Relaxed structures: Cmcm Pd3Te2(010) on P-4m2 CdZnTe2(001) [zincblende (100)]

5 cells of Pd3Te2(010) on 8 of CdZnTe2(001), with [10-1] along [010]; the film is strained by +2.3% and −0.5% in the plane and −0.9% along its normal. The learned potential PET-MAD placed the film on the substrate, for up to three pairs of terminations. DFT then relaxed up to 6 Å on each side of the interface, with the rest of the substrate held and the rest of the film rigid, and the same atoms of each slab alone.

The interface (32 Cd, 60 Pd, 104 Te and 32 Zn atoms), relaxed in r2SCAN+rVV10:
228
Lattice="0 8.861 0 -17.722 0 0 0 0 50.4" pbc="T T F"
Te -11.069 0.237 7.267
Te -2.208 0.237 7.267
Zn -15.504 2.222 7.262
Zn -6.643 2.222 7.262
Te -11.067 4.206 7.263
Te -2.206 4.206 7.263
Te -15.5 4.668 7.267
Te -6.639 4.668 7.267
Zn -11.074 6.652 7.262
Zn -2.213 6.652 7.262
Te -15.497 8.637 7.263
Te -6.636 8.637 7.263
Cd -17.714 4.429 9.048
Cd -13.281 4.427 9.045
Cd -8.853 4.429 9.048
Cd -4.42 4.427 9.045
Cd -17.712 8.857 9.045
Cd -13.283 8.859 9.048
Cd -8.851 8.857 9.045
Cd -4.422 8.859 9.048
Te -17.714 2.212 10.789
Te -13.299 2.214 10.79
Te -8.853 2.212 10.789
Te -4.438 2.214 10.79
Te -13.283 6.643 10.789
Te -8.868 6.645 10.79
Te -4.422 6.643 10.789
Te -0.007 6.645 10.79
Zn -15.507 2.215 12.239
Zn -11.076 2.215 12.239
Zn -6.646 2.215 12.239
Zn -2.215 2.215 12.239
Zn -15.507 6.646 12.239
Zn -11.076 6.646 12.239
Zn -6.646 6.646 12.239
Zn -2.215 6.646 12.239
Te -15.507 0 13.702
Te -11.076 0 13.702
Te -6.646 0 13.702
Te -2.215 0 13.702
Te -15.507 4.431 13.702
Te -11.076 4.431 13.702
Te -6.646 4.431 13.702
Te -2.215 4.431 13.702
Cd -13.292 0 15.43
Cd -8.861 0 15.43
Cd -4.431 0 15.43
Cd 0 0 15.43
Cd -13.292 4.431 15.43
Cd -8.861 4.431 15.43
Cd -4.431 4.431 15.43
Cd 0 4.431 15.43
Te -13.292 2.215 17.157
Te -8.861 2.215 17.157
Te -4.431 2.215 17.157
Te 0 2.215 17.157
Te -13.292 6.646 17.157
Te -8.861 6.646 17.157
Te -4.431 6.646 17.157
Te 0 6.646 17.157
Zn -15.507 2.215 18.62
Zn -11.076 2.215 18.62
Zn -6.646 2.215 18.62
Zn -2.215 2.215 18.62
Zn -15.507 6.646 18.62
Zn -11.076 6.646 18.62
Zn -6.646 6.646 18.62
Zn -2.215 6.646 18.62
Te -15.507 0 20.083
Te -11.076 0 20.083
Te -6.646 0 20.083
Te -2.215 0 20.083
Te -15.507 4.431 20.083
Te -11.076 4.431 20.083
Te -6.646 4.431 20.083
Te -2.215 4.431 20.083
Cd -13.292 0 21.81
Cd -8.861 0 21.81
Cd -4.431 0 21.81
Cd 0 0 21.81
Cd -13.292 4.431 21.81
Cd -8.861 4.431 21.81
Cd -4.431 4.431 21.81
Cd 0 4.431 21.81
Te -13.292 2.215 23.538
Te -8.861 2.215 23.538
Te -4.431 2.215 23.538
Te 0 2.215 23.538
Te -13.292 6.646 23.538
Te -8.861 6.646 23.538
Te -4.431 6.646 23.538
Te 0 6.646 23.538
Zn -15.507 2.215 25.001
Zn -11.076 2.215 25.001
Zn -6.646 2.215 25.001
Zn -2.215 2.215 25.001
Zn -15.507 6.646 25.001
Zn -11.076 6.646 25.001
Zn -6.646 6.646 25.001
Zn -2.215 6.646 25.001
Te -6.59 0.001 26.444
Te -15.556 4.429 26.441
Te -11.103 0.002 26.479
Te -2.158 0.025 26.479
Te -11.047 4.425 26.479
Te -6.665 4.431 26.456
Te -2.27 4.407 26.475
Te -15.492 8.858 26.456
Cd -8.82 0.166 28.108
Cd -13.327 4.243 28.107
Cd -17.649 0.282 28.227
Cd -4.502 4.157 28.22
Cd -0.049 4.499 28.18
Cd -8.834 4.59 28.24
Cd -13.32 8.66 28.231
Cd -4.376 8.812 28.191
Te -4.164 6.474 29.791
Te -0.285 6.826 29.787
Te -13.504 2.062 29.895
Te -8.646 2.333 29.913
Te -13.108 6.374 29.921
Te -9.068 6.888 29.909
Te -4.625 2.014 30.076
Te -17.515 2.441 30.076
Zn -15.599 6.511 30.593
Zn -6.58 6.746 30.586
Zn -11.078 2.183 30.733
Zn -2.215 2.264 30.979
Pd -15.231 2.845 31.926
Pd -6.946 1.529 31.974
Pd -14.109 5.443 32.35
Pd -4.8 6.29 32.416
Pd -17.392 6.899 32.419
Pd -8.087 7.779 32.351
Pd -1.149 4.367 32.663
Pd -3.328 8.808 32.7
Pd -11.693 0.939 32.883
Pd -10.507 3.398 32.899
Te -16.303 0.421 33.164
Te -5.888 3.929 33.166
Te -9.323 5.661 33.425
Te -12.871 7.54 33.439
Te -9.15 1.193 33.498
Te -13.053 3.145 33.492
Te -16.392 4.692 33.491
Te -2.231 6.588 33.482
Te -5.803 8.497 33.499
Te -2.236 2.161 33.603
Pd -3.568 4.482 34.453
Pd -6.829 6.112 34.518
Pd -15.374 7.09 34.517
Pd -0.899 8.704 34.452
Pd -14.02 0.778 34.605
Pd -4.75 1.884 34.573
Pd -17.457 2.451 34.588
Pd -8.173 3.56 34.602
Pd -11.825 5.355 34.558
Pd -10.37 7.842 34.555
Pd -16.348 4.778 36.144
Pd -2.234 6.591 36.144
Pd -5.843 8.413 36.149
Pd -9.232 1.244 36.161
Pd -12.967 3.092 36.159
Te -11.926 0.404 36.585
Te -15.543 2.105 36.589
Te -6.653 2.226 36.589
Te -10.269 3.932 36.586
Te -13.788 5.733 36.629
Te -4.875 5.728 36.558
Te -17.317 7.46 36.557
Te -8.407 7.46 36.63
Te -3.17 0.396 36.664
Te -1.3 3.925 36.664
Pd -0.483 1.227 37.021
Pd -3.99 3.098 37.017
Pd -7.539 4.842 37.028
Pd -11.098 6.598 37.022
Pd -14.656 8.35 37.028
Pd -5.131 0.797 38.642
Pd -13.52 1.761 38.641
Pd -8.675 2.57 38.642
Pd -17.064 3.533 38.641
Pd -12.22 4.342 38.642
Pd -2.886 5.306 38.641
Pd -15.764 6.114 38.642
Pd -6.431 7.078 38.641
Pd -1.586 7.886 38.642
Pd -9.975 8.85 38.641
Te -0.466 1.279 39.676
Te -4.011 3.051 39.676
Te -7.555 4.823 39.676
Te -11.1 6.595 39.676
Te -14.644 8.368 39.676
Te -7.553 0.391 39.792
Te -11.097 2.164 39.792
Te -14.641 3.936 39.792
Te -0.464 5.708 39.792
Te -4.008 7.48 39.792
Pd -2.907 0.837 40.856
Pd -15.752 1.719 40.854
Pd -6.451 2.609 40.856
Pd -1.574 3.491 40.854
Pd -9.995 4.381 40.856
Pd -5.119 5.263 40.854
Pd -13.54 6.154 40.856
Pd -8.663 7.036 40.854
Pd -17.084 7.926 40.856
Pd -12.207 8.808 40.854
Pd -7.55 0.389 42.415
Pd -11.094 2.161 42.415
Pd -14.638 3.933 42.415
Pd -0.461 5.705 42.415
Pd -4.005 7.478 42.415
Te -13.761 1.256 42.917
Te -4.878 1.3 42.922
Te -17.305 3.028 42.917
Te -8.422 3.072 42.922
Te -11.967 4.845 42.922
Te -3.128 4.8 42.917
Te -15.511 6.617 42.922
Te -6.672 6.572 42.917
Te -10.217 8.344 42.917
Te -1.333 8.389 42.922
Pd -16.409 0.388 43.136
Pd -2.231 2.16 43.136
Pd -5.775 3.932 43.136
Pd -9.32 5.704 43.136
Pd -12.864 7.476 43.136

The strained slab of Cmcm Pd3Te2(010) alone (60 Pd and 40 Te atoms), relaxed in r2SCAN+rVV10:
100
Lattice="0 8.861 0 -17.722 0 0 0 0 24" pbc="T T F"
Pd -11.729 0.883 6.81
Pd -6.902 1.658 6.811
Pd -15.274 2.655 6.81
Pd -10.446 3.431 6.812
Pd -1.096 4.427 6.81
Pd -13.99 5.203 6.811
Pd -4.641 6.199 6.81
Pd -17.535 6.975 6.811
Pd -8.185 7.971 6.81
Pd -3.357 8.747 6.811
Te -16.407 0.386 7.317
Te -2.229 2.158 7.317
Te -5.774 3.93 7.318
Te -9.318 5.703 7.318
Te -12.863 7.475 7.317
Te -9.315 1.271 7.585
Te -12.86 3.043 7.586
Te -16.404 4.815 7.586
Te -2.227 6.587 7.586
Te -5.771 8.359 7.585
Pd -1.084 0.006 8.643
Pd -14.007 0.766 8.642
Pd -4.629 1.778 8.642
Pd -17.551 2.538 8.641
Pd -8.173 3.55 8.643
Pd -3.374 4.31 8.642
Pd -11.718 5.323 8.643
Pd -6.919 6.083 8.641
Pd -15.262 7.095 8.642
Pd -10.463 7.855 8.641
Pd -9.319 1.271 10.237
Pd -12.864 3.044 10.238
Pd -16.408 4.816 10.237
Pd -2.231 6.589 10.238
Pd -5.775 8.36 10.237
Te -11.961 0.363 10.645
Te -3.132 0.408 10.646
Te -15.505 2.135 10.645
Te -6.676 2.179 10.646
Te -1.328 3.907 10.645
Te -10.22 3.952 10.646
Te -13.765 5.724 10.646
Te -4.872 5.679 10.646
Te -17.309 7.497 10.646
Te -8.417 7.452 10.645
Pd -0.457 1.272 11.108
Pd -4.001 3.044 11.108
Pd -7.545 4.816 11.108
Pd -11.089 6.588 11.108
Pd -14.634 8.36 11.108
Pd -5.133 0.793 12.711
Pd -13.521 1.757 12.71
Pd -8.677 2.565 12.711
Pd -17.066 3.529 12.71
Pd -12.222 4.337 12.711
Pd -2.888 5.301 12.71
Pd -15.766 6.11 12.711
Pd -6.433 7.073 12.71
Pd -1.588 7.882 12.711
Pd -9.977 8.846 12.71
Te -0.468 1.274 13.745
Te -4.013 3.047 13.745
Te -7.557 4.819 13.745
Te -11.102 6.591 13.745
Te -14.646 8.363 13.745
Te -7.555 0.387 13.861
Te -11.099 2.159 13.861
Te -14.643 3.931 13.861
Te -0.466 5.704 13.861
Te -4.01 7.476 13.861
Pd -2.909 0.833 14.924
Pd -15.754 1.715 14.923
Pd -6.453 2.605 14.924
Pd -1.576 3.487 14.923
Pd -9.997 4.377 14.924
Pd -5.121 5.259 14.923
Pd -13.542 6.149 14.924
Pd -8.665 7.031 14.923
Pd -17.086 7.921 14.924
Pd -12.209 8.803 14.923
Pd -7.552 0.384 16.484
Pd -11.096 2.157 16.484
Pd -14.64 3.929 16.484
Pd -0.463 5.701 16.484
Pd -4.007 7.473 16.484
Te -13.763 1.251 16.985
Te -4.88 1.296 16.991
Te -17.307 3.023 16.985
Te -8.424 3.068 16.991
Te -11.969 4.84 16.991
Te -3.13 4.796 16.985
Te -15.513 6.612 16.991
Te -6.674 6.568 16.985
Te -10.219 8.34 16.985
Te -1.335 8.385 16.991
Pd -16.41 0.383 17.205
Pd -2.233 2.155 17.205
Pd -5.777 3.928 17.205
Pd -9.322 5.7 17.205
Pd -12.866 7.472 17.205

The interface (32 Cd, 60 Pd, 104 Te and 32 Zn atoms), relaxed in r2SCAN+rVV10:
228
Lattice="0 8.861 0 -17.722 0 0 0 0 50.4" pbc="T T F"
Te -11.069 0.237 7.284
Te -2.208 0.237 7.284
Zn -15.504 2.222 7.279
Zn -6.643 2.222 7.279
Te -11.067 4.206 7.28
Te -2.206 4.206 7.28
Te -15.5 4.668 7.284
Te -6.639 4.668 7.284
Zn -11.074 6.652 7.279
Zn -2.213 6.652 7.279
Te -15.497 8.637 7.28
Te -6.636 8.637 7.28
Cd -17.714 4.429 9.065
Cd -13.281 4.427 9.062
Cd -8.853 4.429 9.065
Cd -4.42 4.427 9.062
Cd -17.712 8.857 9.062
Cd -13.283 8.859 9.065
Cd -8.851 8.857 9.062
Cd -4.422 8.859 9.065
Te -17.714 2.212 10.806
Te -13.299 2.214 10.807
Te -8.853 2.212 10.806
Te -4.438 2.214 10.807
Te -13.283 6.643 10.806
Te -8.868 6.645 10.807
Te -4.422 6.643 10.806
Te -0.007 6.645 10.807
Zn -15.507 2.215 12.256
Zn -11.076 2.215 12.256
Zn -6.646 2.215 12.256
Zn -2.215 2.215 12.256
Zn -15.507 6.646 12.256
Zn -11.076 6.646 12.256
Zn -6.646 6.646 12.256
Zn -2.215 6.646 12.256
Te -15.507 0 13.719
Te -11.076 0 13.719
Te -6.646 0 13.719
Te -2.215 0 13.719
Te -15.507 4.431 13.719
Te -11.076 4.431 13.719
Te -6.646 4.431 13.719
Te -2.215 4.431 13.719
Cd -13.292 0 15.447
Cd -8.861 0 15.447
Cd -4.431 0 15.447
Cd 0 0 15.447
Cd -13.292 4.431 15.447
Cd -8.861 4.431 15.447
Cd -4.431 4.431 15.447
Cd 0 4.431 15.447
Te -13.292 2.215 17.174
Te -8.861 2.215 17.174
Te -4.431 2.215 17.174
Te 0 2.215 17.174
Te -13.292 6.646 17.174
Te -8.861 6.646 17.174
Te -4.431 6.646 17.174
Te 0 6.646 17.174
Zn -15.507 2.215 18.637
Zn -11.076 2.215 18.637
Zn -6.646 2.215 18.637
Zn -2.215 2.215 18.637
Zn -15.507 6.646 18.637
Zn -11.076 6.646 18.637
Zn -6.646 6.646 18.637
Zn -2.215 6.646 18.637
Te -15.507 0 20.1
Te -11.076 0 20.1
Te -6.646 0 20.1
Te -2.215 0 20.1
Te -15.507 4.431 20.1
Te -11.076 4.431 20.1
Te -6.646 4.431 20.1
Te -2.215 4.431 20.1
Cd -13.292 0 21.827
Cd -8.861 0 21.827
Cd -4.431 0 21.827
Cd 0 0 21.827
Cd -13.292 4.431 21.827
Cd -8.861 4.431 21.827
Cd -4.431 4.431 21.827
Cd 0 4.431 21.827
Te -13.292 2.215 23.555
Te -8.861 2.215 23.555
Te -4.431 2.215 23.555
Te 0 2.215 23.555
Te -13.292 6.646 23.555
Te -8.861 6.646 23.555
Te -4.431 6.646 23.555
Te 0 6.646 23.555
Zn -15.507 2.215 25.017
Zn -11.076 2.215 25.017
Zn -6.646 2.215 25.017
Zn -2.215 2.215 25.017
Zn -15.507 6.646 25.017
Zn -11.076 6.646 25.017
Zn -6.646 6.646 25.017
Zn -2.215 6.646 25.017
Te -11.051 0.005 26.444
Te -2.173 0.006 26.504
Te -15.519 4.424 26.48
Te -11.121 4.41 26.527
Te -2.217 4.437 26.503
Te -6.716 4.454 26.452
Te -15.487 8.849 26.467
Te -6.582 8.854 26.459
Cd -8.796 0.247 28.131
Cd -4.504 4.35 28.149
Cd -13.261 8.484 28.135
Cd -17.71 4.678 28.239
Cd -4.388 8.783 28.237
Cd -17.65 0.08 28.252
Cd -13.353 4.187 28.275
Cd -8.902 4.568 28.264
Te -9.611 6.949 29.795
Te -13.065 1.8 29.937
Te -4.271 2.177 29.893
Te -17.129 2.377 29.882
Te -8.192 2.38 29.884
Te -13.518 6.388 29.972
Te -4.823 6.521 29.956
Te -0.486 6.828 29.969
Zn -10.618 2.079 30.476
Zn -1.856 2.565 30.62
Zn -7.257 6.906 30.737
Zn -15.883 6.63 31.063
Pd -9.364 7.591 32.442
Pd -12.977 0.704 32.525
Pd -16.413 2.342 32.497
Pd -5.734 5.843 32.512
Pd -2.235 4.082 32.733
Te -15.527 8.637 32.917
Te -4.93 3.246 33.017
Te -17.28 4.87 32.989
Te -8.434 4.94 33.008
Te -11.968 6.791 33.001
Te -6.67 8.604 32.979
Te -1.553 1.399 33.093
Te -10.35 1.501 33.077
Te -13.775 3.378 33.05
Te -3.048 6.716 33.064
Pd -4.066 0.511 33.438
Pd -7.603 2.34 33.38
Pd -11.14 4.18 33.432
Pd -14.748 5.947 33.44
Pd -0.427 7.616 33.439
Pd -8.684 0.029 34.882
Pd -17.136 1.096 34.924
Pd -9.99 6.366 34.94
Pd -5.119 7.117 34.938
Pd -13.493 8.149 34.894
Pd -12.303 1.94 34.996
Pd -15.791 3.642 34.955
Pd -6.419 4.536 34.966
Pd -3.012 2.802 35.081
Pd -1.596 5.476 35.09
Te -7.613 2.313 36.039
Te -4.087 0.533 36.104
Te -11.119 4.159 36.107
Te -14.67 5.925 36.093
Te -0.472 7.708 36.078
Te -14.694 1.451 36.179
Te -0.502 3.242 36.205
Te -4.039 5.004 36.206
Te -7.553 6.77 36.176
Te -11.121 8.547 36.164
Pd -6.486 0.187 37.242
Pd -1.662 0.994 37.211
Pd -10.026 1.966 37.204
Pd -5.188 2.749 37.198
Pd -13.56 3.727 37.201
Pd -8.673 4.503 37.204
Pd -17.105 5.508 37.22
Pd -12.266 6.305 37.229
Pd -2.895 7.267 37.229
Pd -15.812 8.068 37.243
Pd -14.678 1.466 38.832
Pd -0.5 3.239 38.832
Pd -4.045 5.011 38.832
Pd -7.589 6.783 38.832
Pd -11.133 8.555 38.832
Te -17.323 0.595 39.282
Te -8.481 0.562 39.282
Te -12.026 2.335 39.282
Te -3.146 2.367 39.282
Te -15.57 4.107 39.282
Te -6.69 4.139 39.282
Te -10.235 5.911 39.282
Te -1.393 5.879 39.282
Te -13.779 7.683 39.282
Te -4.937 7.651 39.282
Pd -5.816 1.464 39.698
Pd -9.36 3.236 39.698
Pd -12.905 5.008 39.698
Pd -16.449 6.78 39.698
Pd -2.271 8.553 39.698
Pd -15.311 0.202 41.275
Pd -10.508 0.96 41.278
Pd -1.133 1.974 41.275
Pd -14.052 2.732 41.278
Pd -4.678 3.747 41.275
Pd -17.597 4.504 41.278
Pd -8.222 5.519 41.275
Pd -3.419 6.276 41.278
Pd -11.766 7.291 41.275
Pd -6.963 8.048 41.278
Te -5.814 1.465 42.352
Te -9.358 3.237 42.352
Te -12.902 5.009 42.352
Te -16.447 6.781 42.352
Te -2.269 8.554 42.352
Te -12.91 0.587 42.629
Te -16.455 2.359 42.629
Te -2.277 4.131 42.629
Te -5.821 5.903 42.629
Te -9.366 7.676 42.629
Pd -17.58 0.084 43.132
Pd -8.223 1.079 43.138
Pd -3.402 1.856 43.132
Pd -11.767 2.852 43.138
Pd -6.947 3.628 43.132
Pd -15.312 4.624 43.138
Pd -10.491 5.4 43.132
Pd -1.134 6.396 43.138
Pd -14.035 7.173 43.132
Pd -4.679 8.168 43.138

The strained slab of Cmcm Pd3Te2(010) alone (60 Pd and 40 Te atoms), relaxed in r2SCAN+rVV10:
100
Lattice="0 8.861 0 -17.722 0 0 0 0 24" pbc="T T F"
Pd -12.811 0.529 6.758
Pd -16.354 2.297 6.759
Pd -2.178 4.077 6.764
Pd -5.725 5.853 6.762
Pd -9.269 7.625 6.759
Te -10.165 1.416 7.016
Te -1.336 1.443 7.011
Te -13.707 3.181 7.012
Te -4.881 3.219 7.011
Te -17.252 4.951 7.009
Te -8.423 4.991 7.01
Te -3.079 6.729 7.012
Te -11.964 6.757 7.009
Te -15.509 8.527 7.009
Te -6.623 8.505 7.015
Pd -3.938 0.519 7.492
Pd -7.493 2.298 7.491
Pd -11.043 4.071 7.49
Pd -14.576 5.834 7.491
Pd -0.385 7.6 7.494
Pd -8.7 0.131 9.074
Pd -17.151 1.037 9.063
Pd -12.243 1.899 9.071
Pd -2.968 2.81 9.066
Pd -15.794 3.675 9.069
Pd -6.504 4.578 9.065
Pd -1.62 5.456 9.074
Pd -10.044 6.346 9.063
Pd -5.161 7.226 9.075
Pd -13.596 8.12 9.062
Te -4.031 0.571 10.143
Te -7.577 2.342 10.142
Te -11.122 4.112 10.142
Te -14.665 5.882 10.142
Te -0.485 7.659 10.143
Te -14.689 1.462 10.249
Te -0.512 3.241 10.251
Te -4.056 5.012 10.253
Te -7.599 6.778 10.253
Te -11.143 8.547 10.251
Pd -6.457 0.176 11.285
Pd -1.622 0.967 11.288
Pd -10.002 1.945 11.285
Pd -5.169 2.738 11.288
Pd -13.546 3.717 11.287
Pd -8.715 4.507 11.289
Pd -17.09 5.493 11.288
Pd -12.259 6.279 11.29
Pd -2.911 7.267 11.286
Pd -15.799 8.052 11.29
Pd -14.671 1.455 12.896
Pd -0.494 3.227 12.896
Pd -4.038 4.999 12.896
Pd -7.583 6.771 12.896
Pd -11.127 8.543 12.896
Te -17.317 0.583 13.346
Te -8.475 0.551 13.346
Te -12.019 2.323 13.346
Te -3.139 2.355 13.346
Te -15.564 4.095 13.346
Te -6.684 4.127 13.346
Te -10.228 5.899 13.346
Te -1.386 5.867 13.346
Te -4.931 7.639 13.346
Te -13.773 7.672 13.346
Pd -5.809 1.452 13.762
Pd -9.354 3.224 13.762
Pd -12.898 4.997 13.762
Pd -16.442 6.769 13.762
Pd -2.265 8.541 13.762
Pd -15.304 0.19 15.339
Pd -10.501 0.948 15.343
Pd -1.127 1.963 15.339
Pd -14.046 2.72 15.343
Pd -4.671 3.735 15.339
Pd -17.59 4.492 15.343
Pd -8.215 5.507 15.339
Pd -3.413 6.264 15.343
Pd -11.76 7.279 15.339
Pd -6.957 8.037 15.343
Te -5.807 1.453 16.416
Te -9.351 3.225 16.416
Te -12.896 4.997 16.416
Te -16.44 6.77 16.416
Te -2.263 8.542 16.416
Te -12.904 0.575 16.694
Te -16.448 2.347 16.694
Te -2.27 4.119 16.694
Te -5.815 5.892 16.694
Te -9.359 7.664 16.694
Pd -17.573 0.072 17.196
Pd -8.216 1.068 17.203
Pd -3.396 1.844 17.196
Pd -11.761 2.84 17.203
Pd -6.94 3.616 17.196
Pd -15.305 4.612 17.203
Pd -10.485 5.388 17.196
Pd -1.128 6.384 17.203
Pd -14.029 7.161 17.196
Pd -4.672 8.156 17.203

The interface (32 Cd, 60 Pd, 104 Te and 32 Zn atoms), relaxed in r2SCAN+rVV10:
228
Lattice="0 8.861 0 -17.722 0 0 0 0 51.2" pbc="T T F"
Te -11.069 0.237 6.514
Te -2.208 0.237 6.514
Zn -15.504 2.222 6.509
Zn -6.643 2.222 6.509
Te -11.067 4.206 6.51
Te -2.206 4.206 6.51
Te -15.5 4.668 6.514
Te -6.639 4.668 6.514
Zn -11.074 6.652 6.509
Zn -2.213 6.652 6.509
Te -15.497 8.637 6.51
Te -6.636 8.637 6.51
Cd -17.714 4.429 8.295
Cd -13.281 4.427 8.292
Cd -8.853 4.429 8.295
Cd -4.42 4.427 8.292
Cd -17.712 8.857 8.292
Cd -13.283 8.859 8.295
Cd -8.851 8.857 8.292
Cd -4.422 8.859 8.295
Te -17.714 2.212 10.036
Te -13.299 2.214 10.037
Te -8.853 2.212 10.036
Te -4.438 2.214 10.037
Te -13.283 6.643 10.036
Te -8.868 6.645 10.037
Te -4.422 6.643 10.036
Te -0.007 6.645 10.037
Zn -15.507 2.215 11.486
Zn -11.076 2.215 11.486
Zn -6.646 2.215 11.486
Zn -2.215 2.215 11.486
Zn -15.507 6.646 11.486
Zn -11.076 6.646 11.486
Zn -6.646 6.646 11.486
Zn -2.215 6.646 11.486
Te -15.507 0 12.949
Te -11.076 0 12.949
Te -6.646 0 12.949
Te -2.215 0 12.949
Te -15.507 4.431 12.949
Te -11.076 4.431 12.949
Te -6.646 4.431 12.949
Te -2.215 4.431 12.949
Cd -13.292 0 14.677
Cd -8.861 0 14.677
Cd -4.431 0 14.677
Cd 0 0 14.677
Cd -13.292 4.431 14.677
Cd -8.861 4.431 14.677
Cd -4.431 4.431 14.677
Cd 0 4.431 14.677
Te -13.292 2.215 16.404
Te -8.861 2.215 16.404
Te -4.431 2.215 16.404
Te 0 2.215 16.404
Te -13.292 6.646 16.404
Te -8.861 6.646 16.404
Te -4.431 6.646 16.404
Te 0 6.646 16.404
Zn -15.507 2.215 17.867
Zn -11.076 2.215 17.867
Zn -6.646 2.215 17.867
Zn -2.215 2.215 17.867
Zn -15.507 6.646 17.867
Zn -11.076 6.646 17.867
Zn -6.646 6.646 17.867
Zn -2.215 6.646 17.867
Te -15.507 0 19.33
Te -11.076 0 19.33
Te -6.646 0 19.33
Te -2.215 0 19.33
Te -15.507 4.431 19.33
Te -11.076 4.431 19.33
Te -6.646 4.431 19.33
Te -2.215 4.431 19.33
Cd -13.292 0 21.057
Cd -8.861 0 21.057
Cd -4.431 0 21.057
Cd 0 0 21.057
Cd -13.292 4.431 21.057
Cd -8.861 4.431 21.057
Cd -4.431 4.431 21.057
Cd 0 4.431 21.057
Te -13.292 2.215 22.785
Te -8.861 2.215 22.785
Te -4.431 2.215 22.785
Te 0 2.215 22.785
Te -13.292 6.646 22.785
Te -8.861 6.646 22.785
Te -4.431 6.646 22.785
Te 0 6.646 22.785
Zn -15.507 2.215 24.248
Zn -11.076 2.215 24.248
Zn -6.646 2.215 24.248
Zn -2.215 2.215 24.248
Zn -15.507 6.646 24.248
Zn -11.076 6.646 24.248
Zn -6.646 6.646 24.248
Zn -2.215 6.646 24.248
Te -11.087 0.027 25.705
Te -15.508 4.444 25.69
Te -11.079 4.407 25.716
Te -6.624 4.441 25.723
Te -2.235 4.444 25.722
Te -6.587 8.849 25.706
Te -2.245 8.849 25.747
Te -15.498 8.854 25.703
Cd -8.814 0.097 27.368
Cd -13.315 4.26 27.427
Cd -8.847 4.447 27.44
Cd -0.001 4.576 27.431
Cd -13.294 0.097 27.456
Cd -4.425 4.558 27.5
Cd -4.448 8.561 27.529
Cd -17.715 8.839 27.45
Te -17.168 2.296 29.001
Te -13.29 6.605 29.04
Te -9.335 6.744 29.019
Te -4.324 2.159 29.053
Te -8.433 2.229 29.22
Te -0.375 6.684 29.261
Te -13.341 2.2 29.38
Zn -10.882 2.222 29.377
Te -4.524 6.554 29.511
Zn -1.863 2.041 29.579
Zn -15.668 7.004 29.809
Zn -7.013 6.321 29.907
Te -8.208 4.955 32.049
Te -11.867 6.71 32.013
Te -15.378 8.518 31.978
Te -1.43 1.2 32.076
Te -4.784 3.083 32.105
Pd -16.692 1.747 33.221
Pd -2.356 3.462 33.244
Pd -10.73 4.585 33.222
Pd -14.257 6.324 33.248
Pd -0.016 8.018 33.249
Pd -13.009 8.834 33.227
Pd -7.197 2.775 33.281
Pd -5.854 5.318 33.284
Pd -9.438 7.081 33.268
Pd -3.73 0.954 33.361
Pd -11.918 2.275 34.715
Pd -15.412 4.059 34.726
Pd -1.185 5.755 34.749
Pd -8.365 0.505 34.774
Pd -4.788 7.567 34.821
Te -14.553 1.486 34.997
Te -9.317 3.079 35.034
Te -12.786 4.843 34.987
Te -3.788 4.984 34.993
Te -16.32 6.616 35.047
Te -2.133 8.317 35.036
Te -10.966 8.56 34.978
Te -5.784 1.302 35.122
Te -0.28 3.196 35.064
Te -7.386 6.774 35.1
Pd -17.211 0.479 35.679
Pd -3.004 2.272 35.682
Pd -6.556 4.047 35.669
Pd -10.131 5.825 35.663
Pd -13.676 7.615 35.67
Pd -12.489 0.975 37.264
Pd -7.662 1.754 37.288
Pd -16.035 2.75 37.252
Pd -11.206 3.526 37.265
Pd -1.857 4.51 37.288
Pd -14.746 5.305 37.282
Pd -5.435 6.288 37.304
Pd -0.566 7.063 37.283
Pd -8.931 8.041 37.278
Pd -4.122 8.841 37.3
Te -17.169 0.478 38.248
Te -2.992 2.25 38.248
Te -6.536 4.022 38.248
Te -10.081 5.794 38.248
Te -13.625 7.566 38.248
Te -10.08 1.363 38.426
Te -13.625 3.135 38.426
Te -17.169 4.908 38.426
Te -2.991 6.68 38.426
Te -6.536 8.452 38.426
Pd -1.866 0.07 39.409
Pd -14.75 0.883 39.411
Pd -5.41 1.842 39.409
Pd -0.572 2.655 39.411
Pd -8.955 3.614 39.409
Pd -4.116 4.427 39.411
Pd -12.499 5.386 39.409
Pd -7.661 6.199 39.411
Pd -16.044 7.158 39.409
Pd -11.205 7.972 39.411
Pd -10.099 1.374 40.991
Pd -13.643 3.146 40.991
Pd -17.188 4.918 40.991
Pd -3.01 6.691 40.991
Pd -6.554 8.463 40.991
Te -12.796 0.396 41.647
Te -3.849 0.567 41.647
Te -16.34 2.168 41.647
Te -7.394 2.339 41.647
Te -2.162 3.94 41.647
Te -10.938 4.111 41.647
Te -5.707 5.713 41.647
Te -14.483 5.883 41.647
Te -9.251 7.485 41.647
Te -0.305 7.656 41.647
Pd -1.236 1.368 41.886
Pd -4.78 3.14 41.886
Pd -8.324 4.912 41.886
Pd -11.869 6.684 41.886
Pd -15.413 8.457 41.886
Pd -10.706 0.135 43.364
Pd -5.93 0.836 43.368
Pd -14.25 1.907 43.364
Pd -9.474 2.608 43.368
Pd -0.072 3.68 43.364
Pd -13.019 4.38 43.368
Pd -3.617 5.452 43.364
Pd -16.563 6.152 43.368
Pd -7.161 7.224 43.364
Pd -2.386 7.925 43.368
Te -8.319 0.481 44.671
Te -11.863 2.254 44.671
Te -15.408 4.026 44.671
Te -1.23 5.798 44.671
Te -4.774 7.57 44.671
